Relaxed crystal structures

Hg2Mo2O7 (P2/c), relaxed in r2SCAN+U:
{"group": "P2/c", "cell": {"a": 6.041, "b": 3.974, "c": 14.436, "beta": 104.66}, "sites": [["Hg", "4g", 0.145, 0.1638, 0.0634], ["Mo", "4g", 0.3106, 0.4742, 0.8156], ["O", "2e", 0, 0.449, 0.25], ["O", "4g", 0.294, 0.465, 0.4312], ["O", "4g", 0.3097, 0.0374, 0.8039], ["O", "4g", 0.366, 0.4592, 0.1689]]}

K2Mo2O7 (P-1), relaxed in r2SCAN+U:
{"group": "P-1", "cell": {"a": 6.979, "b": 7.246, "c": 7.564, "alpha": 82.25, "beta": 68.15, "gamma": 85.58}, "sites": [["K", "2i", 0.1946, 0.3384, 0.3448], ["K", "2i", 0.2615, 0.8806, 0.0647], ["Mo", "2i", 0.252, 0.4124, 0.8088], ["Mo", "2i", 0.3273, 0.8498, 0.5541], ["O", "2i", 0.0125, 0.5894, 0.1478], ["O", "2i", 0.1182, 0.9609, 0.7125], ["O", "2i", 0.214, 0.7083, 0.4535], ["O", "2i", 0.3229, 0.2706, 0.9816], ["O", "2i", 0.3509, 0.6493, 0.7664], ["O", "2i", 0.3782, 0.3141, 0.5937], ["O", "2i", 0.4429, 0.0317, 0.3586]]}

Ag2Mo2O7 (P-1), relaxed in r2SCAN+U:
{"group": "P-1", "cell": {"a": 6.074, "b": 7.534, "c": 7.677, "alpha": 111.65, "beta": 92.47, "gamma": 113.11}, "sites": [["Ag", "2i", 0.2062, 0.2146, 0.2259], ["Ag", "2i", 0.2261, 0.7266, 0.5428], ["Mo", "2i", 0.2407, 0.7295, 0.0435], ["Mo", "2i", 0.329, 0.3234, 0.7476], ["O", "2i", 0.075, 0.3786, 0.8928], ["O", "2i", 0.1381, 0.748, 0.8375], ["O", "2i", 0.1665, 0.0525, 0.6668], ["O", "2i", 0.2516, 0.3893, 0.5654], ["O", "2i", 0.3573, 0.6429, 0.2679], ["O", "2i", 0.3737, 0.9911, 0.2164], ["O", "2i", 0.4956, 0.3352, 0.0327]]}
